Relaxed point defects in GeSn4O5 (P4/n)

Each is one defect in a periodic cell, named by the atoms that it adds and removes. Nearby atoms may have rearranged, and its site needn't be the most stable one. Unless it was free, the lattice is the bulk crystal's, which may come from another functional.

One O vacancy (Ge6O29Sn24, charge +2), loosely relaxed in r2SCAN+rVV10:
59
Lattice="0 -8.368 -4.7056 -8.368 0 -4.7056 8.368 0 -9.4111" pbc="T T T"
Sn -0.397 -7.095 -15.275
Sn 1.181 -3.815 -15.263
O -2.122 -6.268 -14.172
O 1.298 -7.877 -14.094
O 2.87 -4.63 -14.06
O -0.531 -2.894 -14.058
O 3.753 -7.076 -14.039
O 0.408 -5.433 -14.021
Ge 2.098 -6.275 -13.087
Sn -2.927 -7.962 -12.987
Sn -1.317 -4.617 -12.957
Sn 5.477 -7.886 -12.909
Sn 3.687 -2.854 -12.946
Sn 0.458 -1.222 -12.927
Sn -3.722 -5.385 -10.703
Sn -0.463 -7.198 -10.588
Sn 4.564 -5.452 -10.641
Sn 1.192 -3.808 -10.587
Sn 2.985 -0.376 -10.546
Ge 6.273 -2.087 -10.355
Ge -2.025 -2.044 -10.437
O -2.926 -3.759 -9.572
O 1.284 -8.024 -9.504
O 5.396 -3.725 -9.519
O -3.659 -1.3 -9.468
O -1.205 -0.443 -9.457
O -6.799 -7.739 -9.388
O 3.715 -7.144 -9.448
O -2.329 -6.398 -9.397
O 0.312 -5.526 -9.432
O -5.38 -4.92 -9.373
O 2.842 -4.708 -9.43
O -0.473 -2.914 -9.404
O 2.13 -2.102 -9.438
O 4.758 -1.246 -9.353
O 7.264 -0.319 -9.38
Ge 2.107 -6.356 -8.488
Ge -6.439 -6.164 -8.28
Sn -1.296 -4.625 -8.283
Sn -4.534 -2.988 -8.306
Sn 3.757 -2.972 -8.291
Sn 0.452 -1.239 -8.261
Sn -2.775 -8.035 -8.064
Sn -5.452 -0.464 -5.965
Sn 3 -0.466 -5.955
Sn 1.233 -3.856 -5.914
Sn -0.391 -7.034 -5.822
Sn -3.808 -5.388 -5.838
Ge -2.055 -2.057 -5.678
O -0.444 -2.932 -4.799
O 2.172 -2.252 -4.793
O -6.323 -2.069 -4.833
O -2.096 -6.144 -4.695
O -2.982 -3.513 -4.707
O -3.856 -0.965 -4.641
O -1.244 -0.517 -4.566
O 0.435 -5.408 -4.5
Sn 0.537 -1.32 -3.581
Sn -1.33 -4.494 -3.48

One Ge vacancy (Ge5O30Sn24, charge -2), loosely relaxed in r2SCAN+rVV10:
59
Lattice="0 -8.368 -4.7056 -8.368 0 -4.7056 8.368 0 -9.4111" pbc="T T T"
Sn -0.453 -7.142 -15.293
Sn 1.282 -3.784 -15.329
O -0.401 -2.922 -14.199
O 1.226 -7.917 -14.134
O 3.677 -7.169 -14.097
O -2.08 -6.278 -14.085
O 0.47 -5.458 -14.128
O 2.937 -4.726 -14.122
O 2.16 -2.186 -14.117
O 6.205 -6.364 -14.044
Ge 2.085 -6.303 -13.159
Sn -1.202 -4.576 -12.952
Sn 3.803 -3 -12.978
Sn 0.451 -1.255 -12.988
Sn -2.979 -7.979 -12.931
Sn 5.385 -8.016 -12.93
Sn 4.634 -5.428 -10.566
Sn 1.257 -3.752 -10.604
Sn 2.932 -0.431 -10.631
Sn -0.442 -7.048 -10.548
Sn -3.809 -5.444 -10.517
Ge -2.115 -2.119 -10.387
Ge 6.298 -2.07 -10.403
O -7.183 -8.107 -9.492
O -4.431 -7.195 -9.502
O -5.348 -4.446 -9.519
O -0.417 -2.893 -9.467
O -3.775 -1.271 -9.46
O 4.599 -1.289 -9.489
O 1.24 -7.831 -9.381
O 3.712 -7.105 -9.392
O 0.514 -5.386 -9.367
O 2.965 -4.632 -9.403
O -2.84 -3.662 -9.368
O 5.493 -3.713 -9.418
O 2.092 -2.08 -9.432
O -1.304 -0.471 -9.431
O 7.029 -0.523 -9.365
O -2.027 -6.187 -9.332
Ge 2.096 -6.25 -8.426
Sn -4.633 -2.951 -8.257
Sn 0.41 -1.244 -8.252
Sn -2.952 -7.94 -8.242
Sn -1.211 -4.542 -8.195
Sn 3.776 -2.936 -8.25
Sn -3.735 -5.504 -5.881
Sn 2.888 -0.417 -5.86
Sn -0.345 -7.086 -5.796
Sn 1.266 -3.818 -5.809
Sn -5.44 -0.346 -5.834
Ge -2.092 -2.083 -5.672
O 0.274 -5.34 -4.763
O -2.91 -3.817 -4.777
O -1.284 -0.368 -4.761
O -0.536 -2.816 -4.656
O 2.015 -2.015 -4.653
O -3.669 -1.366 -4.671
Sn -1.236 -4.608 -3.546
Sn 0.366 -1.188 -3.515

One Sn vacancy (Ge6O30Sn23, charge -2), loosely relaxed in r2SCAN+rVV10:
59
Lattice="0 -8.368 -4.7056 -8.368 0 -4.7056 8.368 0 -9.4111" pbc="T T T"
Sn -0.42 -7.143 -15.273
Sn 1.274 -3.762 -15.311
O -0.461 -2.956 -14.182
O 1.275 -7.914 -14.11
O 3.728 -7.106 -14.105
O 6.309 -6.363 -14.123
O -2.082 -6.271 -14.1
O 0.482 -5.46 -14.118
O 2.945 -4.653 -14.138
O 2.075 -2.124 -14.087
Ge 2.115 -6.261 -13.159
Sn 5.414 -7.99 -12.953
Sn 3.833 -2.917 -12.982
Sn -2.971 -7.938 -12.931
Sn -1.215 -4.603 -12.939
Sn 0.413 -1.299 -12.943
Sn 4.606 -5.409 -10.57
Sn 1.239 -3.786 -10.587
Sn 2.938 -0.411 -10.618
Sn -0.52 -7.14 -10.512
Sn -3.757 -5.452 -10.5
Ge -2.12 -2.103 -10.361
Ge 6.287 -2.12 -10.418
O -4.839 -6.987 -9.495
O -2.036 -6.112 -9.475
O 2.083 -2.083 -9.45
O 4.618 -1.262 -9.468
O 3.727 -7.056 -9.383
O 0.516 -5.427 -9.359
O 2.949 -4.606 -9.399
O 5.463 -3.701 -9.416
O -2.935 -3.621 -9.352
O -0.464 -2.938 -9.446
O -3.763 -1.197 -9.444
O -1.283 -0.477 -9.389
O 7.065 -0.55 -9.409
O -7.185 -7.997 -9.348
O 1.27 -7.851 -9.332
O -5.455 -4.538 -9.329
Ge -6.262 -6.285 -8.456
Ge 2.066 -6.255 -8.404
Sn -1.255 -4.626 -8.227
Sn -4.637 -2.872 -8.218
Sn 3.758 -2.923 -8.248
Sn 0.418 -1.265 -8.243
Sn -0.402 -7.206 -5.896
Sn -3.725 -5.437 -5.89
Sn 1.262 -3.758 -5.87
Sn 2.893 -0.354 -5.86
Sn -5.338 -0.402 -5.809
Ge -2.119 -1.986 -5.685
O 0.504 -5.521 -4.779
O -3.742 -1.404 -4.805
O -1.148 -0.553 -4.828
O -2.877 -3.832 -4.69
O -0.418 -3.012 -4.698
O 2.067 -2.02 -4.722
Sn -1.199 -4.651 -3.568
Sn 0.357 -1.251 -3.542

One interstitial O atom (Ge6O31Sn24, charge -2), loosely relaxed in r2SCAN+rVV10:
61
Lattice="0 -8.368 -4.7056 -8.368 0 -4.7056 8.368 0 -9.4111" pbc="T T T"
O 1.602 -6.843 -16.158
Sn -0.374 -7.136 -15.339
Sn 1.204 -3.81 -15.289
O 3.652 -7.16 -14.084
O 6.232 -6.34 -14.085
O 0.38 -5.467 -14.091
O 2.858 -4.687 -14.116
O -0.439 -2.909 -14.078
O 2.094 -2.123 -14.114
O 1.144 -7.995 -13.998
O -2.178 -6.313 -13.969
Ge 2.041 -6.315 -13.147
Sn -3.008 -8.034 -12.931
Sn 5.396 -8.016 -12.929
Sn -1.246 -4.623 -12.896
Sn 3.737 -2.994 -12.934
Sn 0.464 -1.25 -12.928
Sn -3.661 -5.429 -10.693
Sn 2.798 -0.303 -10.698
Sn -0.404 -7.105 -10.57
Sn 1.313 -3.763 -10.578
Sn 4.651 -5.483 -10.544
Ge -2.054 -2.121 -10.371
Ge 6.315 -2.102 -10.384
O -5.261 -4.284 -9.951
O -4.39 -7.207 -9.666
O 5.515 -3.753 -9.46
O -0.374 -2.968 -9.458
O -3.854 -1.31 -9.506
O 4.76 -1.303 -9.463
O -7.02 -7.892 -9.364
O 3.655 -7.14 -9.416
O -1.989 -6.229 -9.374
O 0.553 -5.442 -9.386
O 2.994 -4.651 -9.383
O -2.798 -3.696 -9.392
O 2.117 -2.095 -9.395
O 7.185 -0.447 -9.395
O 1.213 -7.888 -9.346
O -1.377 -0.628 -9.284
Ge 2.11 -6.28 -8.428
Ge -6.268 -6.227 -8.399
Sn -4.657 -3.007 -8.394
Sn -2.952 -7.958 -8.311
Sn 3.818 -2.896 -8.286
Sn -1.198 -4.596 -8.214
Sn 0.406 -1.311 -8.205
Sn -3.815 -5.491 -5.883
Sn 1.172 -3.742 -5.926
Sn -5.404 -0.452 -5.919
Sn 2.859 -0.429 -5.891
Sn -0.399 -7.118 -5.822
Ge -2.142 -2.159 -5.682
O -1.304 -0.445 -4.788
O -2.981 -3.83 -4.726
O -0.601 -2.91 -4.658
O 1.917 -2.064 -4.712
O -3.722 -1.378 -4.707
O 0.408 -5.396 -4.617
Sn -1.313 -4.63 -3.499
Sn 0.328 -1.236 -3.519

One interstitial Ge atom (Ge7O30Sn24, charge +2), loosely relaxed in r2SCAN+rVV10:
61
Lattice="0 -8.368 -4.7056 -8.368 0 -4.7056 8.368 0 -9.4111" pbc="T T T"
Sn -0.356 -7.102 -15.412
Sn 1.312 -3.735 -15.261
O -2.078 -6.324 -14.184
O 0.499 -5.461 -14.163
O -0.434 -2.909 -14.16
O 1.239 -7.949 -14.146
O 3.696 -7.09 -14.108
O 2.127 -2.053 -14.054
O 6.27 -6.235 -14.019
O 2.934 -4.615 -13.994
Sn -2.933 -8.051 -13.241
Ge 2.072 -6.288 -13.139
Sn -1.217 -4.624 -13.004
Sn 0.389 -1.216 -12.959
Sn 5.398 -7.975 -12.945
Sn 3.666 -2.942 -12.755
Sn -3.786 -5.552 -10.694
Sn 1.272 -3.847 -10.715
Ge -2.088 -2.133 -10.724
Sn 4.622 -5.436 -10.639
Sn 2.956 -0.418 -10.602
Sn -0.436 -7.17 -10.526
Ge 6.276 -2.095 -10.397
O -2.929 -3.798 -9.751
O -3.763 -1.302 -9.792
O -1.265 -0.482 -9.767
O -0.466 -2.959 -9.748
O 3.717 -7.174 -9.492
O -5.439 -4.665 -9.503
O 2.932 -4.715 -9.463
O 5.466 -3.739 -9.464
O 2.063 -2.153 -9.471
O 1.259 -7.901 -9.375
O -7.107 -7.846 -9.41
O -2.101 -6.29 -9.394
O 0.456 -5.448 -9.432
O 4.624 -1.294 -9.435
O 7.083 -0.431 -9.447
O -4.634 -7.097 -9.326
Ge 2.119 -6.277 -8.46
Sn -1.26 -4.539 -8.451
Sn -4.518 -2.959 -8.509
Sn 0.347 -1.298 -8.503
Ge -6.278 -6.262 -8.423
Sn 3.751 -2.992 -8.294
Sn -2.99 -7.804 -8.048
Ge -2.107 -2.065 -7.372
Sn 2.83 -0.422 -5.999
Sn -0.449 -7.055 -5.839
Sn -3.758 -5.375 -5.759
Sn 1.184 -3.756 -5.839
Sn -5.397 -0.407 -5.792
Ge -2.083 -2.047 -5.004
O 2.085 -2.086 -4.694
O 0.447 -5.399 -4.627
O -0.455 -2.865 -4.452
O -2.895 -3.665 -4.425
O -3.696 -1.23 -4.424
O -1.259 -0.445 -4.405
Sn 0.562 -1.179 -3.366
Sn -1.19 -4.665 -3.347

One interstitial Ge atom (Ge7O30Sn24, charge +1, atomic moments summing to 0.6 μB), loosely relaxed in r2SCAN+rVV10:
61
Lattice="0 -8.368 -4.7056 -8.368 0 -4.7056 8.368 0 -9.4111" pbc="T T T"
Sn -0.369 -7.109 -15.404
Sn 1.271 -3.747 -15.282
O 1.278 -7.92 -14.21
O -2.083 -6.324 -14.163
O 3.723 -7.09 -14.119
O 0.471 -5.456 -14.144
O -0.464 -2.899 -14.125
O 2.119 -2.06 -14.081
O 6.273 -6.234 -14.04
O 2.917 -4.621 -14.038
Sn -2.923 -8.059 -13.187
Ge 2.073 -6.302 -13.165
Sn -1.234 -4.63 -12.983
Sn 0.401 -1.203 -12.967
Sn 5.412 -7.963 -12.946
Sn 3.647 -2.961 -12.772
Sn -3.779 -5.542 -10.698
Sn 1.246 -3.838 -10.705
Sn 4.613 -5.462 -10.621
Ge -2.095 -2.124 -10.65
Sn 2.979 -0.41 -10.633
Sn -0.436 -7.165 -10.532
Ge 6.283 -2.096 -10.39
O -2.957 -3.805 -9.706
O -0.46 -2.952 -9.696
O -3.757 -1.306 -9.731
O -1.244 -0.468 -9.716
O -5.479 -4.704 -9.583
O 2.91 -4.727 -9.465
O 5.446 -3.745 -9.468
O 2.102 -2.156 -9.539
O 7.108 -0.421 -9.46
O 1.279 -7.886 -9.409
O -7.084 -7.839 -9.434
O 3.737 -7.171 -9.447
O -2.097 -6.291 -9.396
O 0.439 -5.447 -9.422
O 4.649 -1.284 -9.433
O -4.609 -7.104 -9.332
Ge 2.111 -6.284 -8.46
Ge -6.268 -6.246 -8.457
Sn -1.275 -4.531 -8.419
Sn -4.586 -2.988 -8.435
Sn 0.408 -1.271 -8.427
Sn 3.734 -2.981 -8.316
Sn -2.977 -7.796 -8.048
Ge -2.12 -2.068 -7.344
Sn 2.88 -0.419 -6.021
Sn -0.439 -7.046 -5.856
Sn 1.16 -3.756 -5.875
Sn -3.751 -5.368 -5.782
Sn -5.369 -0.416 -5.804
Ge -2.085 -2.053 -5.003
O 2.054 -2.074 -4.785
O 0.426 -5.399 -4.626
O -2.914 -3.677 -4.421
O -0.467 -2.88 -4.429
O -3.691 -1.233 -4.395
O -1.242 -0.445 -4.403
Sn 0.589 -1.183 -3.405
Sn -1.199 -4.677 -3.342

One interstitial Sn atom (Ge6O30Sn25, charge +2), loosely relaxed in r2SCAN+rVV10:
61
Lattice="0 -8.368 -4.7056 -8.368 0 -4.7056 8.368 0 -9.4111" pbc="T T T"
Sn -0.347 -7.106 -15.429
Sn 1.317 -3.738 -15.253
O 1.271 -7.935 -14.176
O -2.084 -6.304 -14.23
O 0.491 -5.471 -14.164
O 3.708 -7.069 -14.103
O -0.438 -2.909 -14.147
O 6.277 -6.226 -14.004
O 2.917 -4.607 -13.97
O 2.132 -2.054 -14.047
Sn -2.959 -8 -13.292
Ge 2.067 -6.288 -13.141
Sn -1.224 -4.63 -13.017
Sn 0.397 -1.211 -12.95
Sn 5.4 -7.962 -12.941
Sn 7.192 -4.695 -12.695
Sn 3.627 -2.94 -12.7
Sn 1.257 -3.857 -10.759
Sn -3.8 -5.572 -10.749
Sn 4.611 -5.408 -10.671
Ge -2.091 -2.141 -10.728
Sn 2.984 -0.385 -10.63
Sn -0.424 -7.232 -10.544
Ge 6.284 -2.084 -10.386
O -2.957 -3.825 -9.785
O -0.461 -2.987 -9.758
O -3.777 -1.297 -9.815
O -1.25 -0.479 -9.776
O 3.702 -7.143 -9.552
O -5.485 -4.688 -9.579
O -2.103 -6.335 -9.479
O 0.465 -5.499 -9.501
O 2.912 -4.691 -9.49
O 5.457 -3.722 -9.468
O 2.08 -2.138 -9.543
O 1.283 -7.937 -9.392
O -7.078 -7.841 -9.401
O 4.635 -1.269 -9.441
O 7.098 -0.428 -9.435
O -4.617 -7.07 -9.317
Sn -4.584 -2.998 -8.567
Ge 2.119 -6.281 -8.505
Sn -1.253 -4.613 -8.509
Sn 0.408 -1.292 -8.539
Ge -6.269 -6.253 -8.427
Sn 3.73 -2.977 -8.326
Sn -2.989 -7.738 -8.013
Sn -2.13 -2.075 -7.314
Sn 2.826 -0.43 -6.05
Sn -0.439 -7.05 -5.826
Sn 1.128 -3.775 -5.845
Sn -5.368 -0.408 -5.754
Sn -3.748 -5.345 -5.718
O 2.057 -2.1 -4.768
Ge -2.078 -2.035 -4.813
O 0.43 -5.408 -4.596
O -2.908 -3.659 -4.293
O -0.445 -2.882 -4.336
O -3.695 -1.199 -4.288
O -1.23 -0.436 -4.268
Sn 0.627 -1.178 -3.339

One interstitial Sn atom (Ge6O30Sn25, charge +1, atomic moments summing to 0.6 μB), loosely relaxed in r2SCAN+rVV10:
61
Lattice="0 -8.368 -4.7056 -8.368 0 -4.7056 8.368 0 -9.4111" pbc="T T T"
Sn -0.353 -7.115 -15.421
Sn 1.28 -3.75 -15.273
O 1.3 -7.912 -14.22
O -2.088 -6.305 -14.216
O 3.728 -7.065 -14.109
O 0.47 -5.468 -14.144
O -0.464 -2.9 -14.118
O 2.125 -2.06 -14.068
O 6.278 -6.226 -14.03
O 2.903 -4.612 -14.003
Sn -2.944 -8.006 -13.242
Ge 2.069 -6.297 -13.156
Sn -1.24 -4.636 -13.001
Sn 0.403 -1.202 -12.957
Sn 5.411 -7.953 -12.942
Sn 7.187 -4.706 -12.696
Sn 3.614 -2.956 -12.715
Sn -3.795 -5.558 -10.756
Sn 4.602 -5.428 -10.659
Sn 1.235 -3.846 -10.747
Ge -2.097 -2.133 -10.662
Sn -0.417 -7.239 -10.557
Sn 2.997 -0.376 -10.649
Ge 6.289 -2.086 -10.383
O -3.767 -1.297 -9.761
O -5.52 -4.717 -9.658
O -2.98 -3.834 -9.744
O -0.457 -2.987 -9.715
O -1.231 -0.467 -9.733
O 2.106 -2.139 -9.593
O 3.723 -7.137 -9.506
O -2.096 -6.34 -9.493
O 0.454 -5.502 -9.497
O 2.895 -4.699 -9.489
O 5.44 -3.727 -9.474
O 1.301 -7.927 -9.413
O -7.063 -7.837 -9.419
O 4.653 -1.261 -9.442
O 7.116 -0.422 -9.45
O -4.602 -7.07 -9.327
Ge 2.112 -6.286 -8.504
Ge -6.265 -6.234 -8.464
Sn -1.264 -4.612 -8.483
Sn -4.644 -3.033 -8.496
Sn 0.459 -1.27 -8.457
Sn 3.717 -2.967 -8.342
Sn -2.977 -7.726 -8.021
Sn -2.144 -2.078 -7.295
Sn 2.874 -0.428 -6.062
Sn 1.101 -3.764 -5.885
Sn -0.431 -7.047 -5.846
Sn -5.345 -0.417 -5.762
Sn -3.745 -5.334 -5.741
O 2.036 -2.09 -4.839
Ge -2.078 -2.037 -4.814
O 0.412 -5.407 -4.609
O -2.92 -3.667 -4.288
O -0.453 -2.892 -4.318
O -3.691 -1.198 -4.263
O -1.213 -0.437 -4.263
Sn 0.65 -1.186 -3.366

O in place of one Ge atom (Ge5O31Sn24, charge -2), loosely relaxed in r2SCAN+rVV10:
60
Lattice="0 -8.368 -4.7056 -8.368 0 -4.7056 8.368 0 -9.4111" pbc="T T T"
Sn -0.403 -7.031 -15.511
Sn 1.225 -3.794 -15.502
O 1.246 -7.864 -14.325
O 2.848 -4.758 -14.322
O 3.755 -7.16 -14.16
O 0.382 -5.403 -14.25
O -2.129 -6.304 -14.115
O -0.514 -2.841 -14.129
O 2.15 -2.167 -14.116
O 6.287 -6.235 -14.023
Ge 2.054 -6.276 -13.305
Sn -2.949 -7.985 -12.979
Sn -1.244 -4.595 -12.998
Sn 3.715 -3.011 -13.009
Sn 0.471 -1.258 -12.994
Sn 5.403 -7.97 -12.926
Sn 1.283 -3.789 -10.676
Sn 3.016 -0.426 -10.708
Sn -0.418 -7.08 -10.611
Sn 4.604 -5.465 -10.591
Sn -3.754 -5.464 -10.548
Ge -2.09 -2.11 -10.405
Ge 6.305 -2.06 -10.397
O -7.135 -8.115 -9.501
O -4.387 -7.214 -9.544
O -5.245 -4.451 -9.495
O 5.441 -3.751 -9.459
O -0.334 -2.943 -9.537
O 2.148 -2.051 -9.545
O -3.832 -1.272 -9.488
O 4.664 -1.307 -9.454
O 1.239 -7.88 -9.41
O 3.677 -7.107 -9.425
O -1.99 -6.185 -9.385
O 0.539 -5.446 -9.436
O 2.939 -4.63 -9.432
O -1.333 -0.587 -9.403
O 7.055 -0.396 -9.431
O -2.78 -3.618 -9.347
Ge 2.1 -6.278 -8.462
Sn 0.441 -1.238 -8.378
Sn -2.911 -7.938 -8.281
Sn 3.766 -2.946 -8.293
Sn -1.155 -4.544 -8.233
Sn -4.566 -2.935 -8.241
O -7.184 -5.802 -7.484
Sn -3.716 -5.496 -5.946
Sn -5.42 -0.379 -5.852
Sn 2.875 -0.438 -5.893
Sn -0.314 -7.099 -5.714
Ge -2.126 -2.108 -5.675
Sn 1.306 -3.907 -5.629
O -3.022 -3.815 -4.779
O -1.277 -0.41 -4.836
O 1.956 -2.077 -4.67
O -0.623 -2.912 -4.601
O -3.658 -1.368 -4.642
O 0.506 -5.418 -4.044
Sn 0.339 -1.188 -3.524
Sn -1.447 -4.519 -3.4

O in place of one Ge atom (Ge5O31Sn24, charge -4), relaxed in r2SCAN+rVV10:
60
Lattice="0 -8.368 -4.7056 -8.368 0 -4.7056 8.368 0 -9.4111" pbc="T T T"
O 2.153 -6.249 -16.176
Sn 2.712 -8.187 -15.767
Sn 1.452 -4.372 -15.701
Sn -0.517 -7.166 -15.325
O 1.194 -7.949 -14.181
O 3.72 -7.178 -14.118
O -2.095 -6.344 -14.085
O 0.409 -5.439 -14.139
O 2.961 -4.686 -14.114
O -0.607 -2.798 -14.073
O 6.199 -6.295 -14.024
Ge 2.103 -6.297 -13.209
Sn 0.467 -1.228 -13.087
Sn 5.401 -8.031 -12.969
Sn -1.239 -4.534 -13.002
Sn -2.941 -8.011 -12.911
Sn 3.753 -2.956 -12.94
Sn -0.431 -7.02 -10.574
Sn -3.811 -5.472 -10.554
Sn 4.629 -5.518 -10.617
Sn 1.26 -3.75 -10.632
Ge -2.107 -2.131 -10.411
Ge 6.3 -2.031 -10.397
O -7.162 -8.038 -9.616
O -5.361 -4.444 -9.565
O -4.423 -7.224 -9.529
O 2.924 -4.757 -9.506
O 5.416 -3.868 -9.528
O -0.453 -2.897 -9.524
O 7.086 -0.341 -9.482
O 1.281 -7.796 -9.424
O 3.758 -7.173 -9.355
O 0.475 -5.372 -9.357
O -2.858 -3.676 -9.379
O 2.074 -2.235 -9.399
O 4.798 -1.4 -9.364
O -3.781 -1.306 -9.441
O -1.318 -0.516 -9.443
O -2.028 -6.167 -9.349
Ge 2.1 -6.238 -8.461
Sn -2.917 -7.925 -8.256
Sn -4.624 -2.967 -8.276
Sn 3.788 -2.952 -8.334
Sn 0.486 -1.288 -8.316
Sn -1.218 -4.527 -8.203
Sn -3.716 -5.475 -5.9
Sn -5.436 -0.407 -5.857
Sn 2.925 -0.425 -5.862
Sn -0.374 -7.03 -5.85
Sn 1.246 -3.793 -5.839
Ge -2.103 -2.113 -5.645
O 0.258 -5.298 -4.762
O -2.908 -3.775 -4.761
O -1.229 -0.31 -4.755
O 2.01 -2.005 -4.654
O -0.553 -2.78 -4.612
O -6.147 -2.043 -4.645
O -3.582 -1.36 -4.615
Sn -1.279 -4.594 -3.529
Sn 0.367 -1.166 -3.496

O in place of one Sn atom (Ge6O31Sn23, charge -2), loosely relaxed in r2SCAN+rVV10:
60
Lattice="0 -8.368 -4.7056 -8.368 0 -4.7056 8.368 0 -9.4111" pbc="T T T"
Sn -0.428 -7.23 -15.354
Sn 1.241 -3.785 -15.284
O 1.248 -7.991 -14.174
O 3.679 -7.095 -14.241
O -2.096 -6.429 -14.203
O 0.519 -5.588 -14.236
O 2.979 -4.614 -14.114
O 2.029 -2.082 -14.106
O -0.332 -3.117 -14.049
Sn 5.415 -8.009 -13.157
Ge 2.069 -6.338 -13.231
Sn -2.979 -7.969 -12.973
Sn -1.246 -4.667 -12.997
Sn 3.717 -2.894 -12.979
Sn 0.312 -1.347 -13.016
Ge 6.241 -1.683 -10.97
Sn 2.876 -0.386 -10.814
Sn 1.283 -3.818 -10.675
Sn 4.569 -5.428 -10.567
Sn -3.79 -5.413 -10.476
Ge -2.096 -2.059 -10.423
Sn -0.632 -7.189 -10.339
O 4.703 -1.183 -9.893
O 7.122 -0.517 -9.673
O 2.181 -2.05 -9.596
O -3.74 -1.118 -9.579
O -4.874 -6.967 -9.533
O 0.498 -5.554 -9.479
O -0.303 -3.004 -9.52
O 3.588 -7.035 -9.378
O -2.101 -6.042 -9.377
O 2.85 -4.574 -9.369
O -1.251 -0.591 -9.375
O -7.198 -7.951 -9.314
O 1.112 -8.023 -9.289
O 5.384 -3.961 -9.312
O -2.82 -3.492 -9.328
O -5.329 -4.487 -9.247
Ge -6.273 -6.338 -8.417
Ge 2.039 -6.224 -8.407
Sn 3.833 -2.892 -8.383
Sn 0.514 -1.338 -8.316
Sn -1.191 -4.535 -8.249
Sn -4.518 -2.82 -8.19
Sn -0.334 -7.112 -5.966
Sn -3.733 -5.377 -5.929
Sn 2.837 -0.35 -5.877
Sn 1.364 -3.717 -5.795
Sn -5.453 -0.362 -5.848
Ge -2.24 -1.971 -5.513
O -3.892 -1.404 -4.862
O -2.07 -6.311 -4.787
O 0.562 -5.437 -4.71
O -2.787 -3.686 -4.729
O -0.258 -2.899 -4.607
O 2.2 -2.017 -4.636
O -1.519 -0.527 -4.014
Sn -1.142 -4.585 -3.541
Sn 0.541 -1.323 -3.354
O -2.304 -0.171 -2.791

O in place of one Sn atom (Ge6O31Sn23, charge -4), loosely relaxed in r2SCAN+rVV10:
60
Lattice="0 -8.368 -4.7056 -8.368 0 -4.7056 8.368 0 -9.4111" pbc="T T T"
Sn -0.379 -7.163 -15.269
Sn 1.337 -3.766 -15.285
O 0.468 -5.416 -14.155
O 3.649 -7.08 -14.14
O -2.077 -6.309 -14.101
O 6.309 -6.225 -14.068
O 2.937 -4.609 -14.082
O -0.454 -2.927 -14.143
O 2.051 -2.106 -14.077
O 1.139 -7.85 -13.996
Ge 2.107 -6.3 -13.17
Sn -2.97 -7.979 -12.969
Sn 5.366 -7.953 -12.992
Sn -1.203 -4.607 -12.952
Sn 3.826 -2.938 -13
Sn 0.43 -1.269 -12.898
Sn 3.562 -0.257 -11.059
Sn 4.631 -5.423 -10.595
Sn 1.256 -3.758 -10.61
Sn -0.566 -7.195 -10.537
Sn -3.784 -5.443 -10.529
Ge -2.105 -2.118 -10.389
Ge 6.329 -2.128 -10.396
O -4.895 -6.98 -9.574
O -2.054 -6.113 -9.493
O -0.491 -2.964 -9.498
O 4.628 -1.3 -9.484
O -3.761 -1.206 -9.5
O 1.245 -7.869 -9.392
O 3.727 -7.094 -9.434
O 0.515 -5.431 -9.393
O 2.975 -4.656 -9.447
O 5.481 -3.74 -9.436
O -2.931 -3.621 -9.358
O 2.028 -2.201 -9.393
O -1.307 -0.53 -9.424
O 7.059 -0.518 -9.358
O -7.192 -8.019 -9.332
O -5.426 -4.519 -9.332
Ge -6.341 -6.359 -8.503
Ge 2.053 -6.272 -8.457
Sn -1.238 -4.617 -8.268
Sn 3.709 -2.913 -8.298
Sn 0.484 -1.251 -8.277
Sn -4.633 -2.87 -8.22
O -3.03 -7.641 -6.643
Sn -3.633 -5.657 -6.089
Sn -0.627 -7.278 -5.979
Sn 1.302 -3.819 -5.889
Sn -5.45 -0.398 -5.879
Sn 2.898 -0.378 -5.914
Ge -2.244 -2.004 -5.688
O -3.854 -1.356 -4.875
O 0.539 -5.547 -4.776
O 2.106 -2.004 -4.768
O -1.199 -0.607 -4.821
O -0.26 -3.058 -4.708
O -2.751 -3.59 -4.58
Sn 0.367 -1.293 -3.591
Sn -1.15 -4.59 -3.545

Ge in place of one O atom (Ge7O29Sn24, charge +2), loosely relaxed in r2SCAN+rVV10:
60
Lattice="0 -8.368 -4.7056 -8.368 0 -4.7056 8.368 0 -9.4111" pbc="T T T"
Sn 1.253 -3.803 -15.381
Sn -0.597 -7.292 -15.214
O 3.632 -7.087 -14.173
O 0.407 -5.528 -14.199
O -0.378 -2.971 -14.246
O 1.184 -7.996 -14.14
O 2.866 -4.641 -14.124
O -2.165 -6.286 -14.047
Ge 1.996 -6.325 -13.189
Sn 5.361 -7.985 -12.965
Sn -1.198 -4.591 -13.044
Sn 3.734 -2.917 -12.989
Sn -3.059 -7.961 -12.89
Sn 0.378 -1.378 -12.925
Sn -3.464 -5.181 -10.765
Sn -0.322 -7.161 -10.65
Sn 4.597 -5.44 -10.612
Sn 1.344 -3.801 -10.633
Sn 2.888 -0.432 -10.63
Ge 6.278 -2.057 -10.475
Ge -2.018 -2.011 -10.375
O 4.64 -1.233 -9.576
O 3.686 -7.103 -9.48
O -2.019 -6.237 -9.501
O 0.562 -5.524 -9.465
O 5.53 -3.658 -9.523
O -0.308 -2.959 -9.496
O 2.177 -2.102 -9.458
O -3.77 -1.226 -9.481
O 1.309 -8.004 -9.428
O -5.084 -4.74 -9.371
O 3.003 -4.633 -9.369
O -2.764 -3.598 -9.443
O 7.076 -0.546 -9.403
O -7.266 -7.884 -9.16
O -1.329 -0.564 -9.174
Ge 2.138 -6.326 -8.464
Ge -4.9 -6.318 -8.287
Sn -1.105 -4.604 -8.305
Sn -4.51 -2.865 -8.257
Sn 3.846 -2.906 -8.316
Sn -2.674 -8.028 -8.19
Sn 0.491 -1.337 -8.219
Ge -7.275 -6.371 -7.92
Sn 2.951 -0.446 -5.964
Sn -0.46 -7.224 -5.899
Sn 1.281 -3.835 -5.903
Sn -3.839 -5.423 -5.818
Ge -2.031 -2.039 -5.752
Sn -5.383 -0.315 -5.728
O -2.16 -6.308 -4.788
O -2.983 -3.729 -4.82
O -0.485 -2.911 -4.792
O -6.241 -2.052 -4.795
O -1.169 -0.463 -4.76
O 0.387 -5.411 -4.703
O 2.138 -2.231 -4.732
O -3.651 -1.18 -4.696
Sn -1.364 -4.523 -3.574
Sn 0.512 -1.305 -3.578
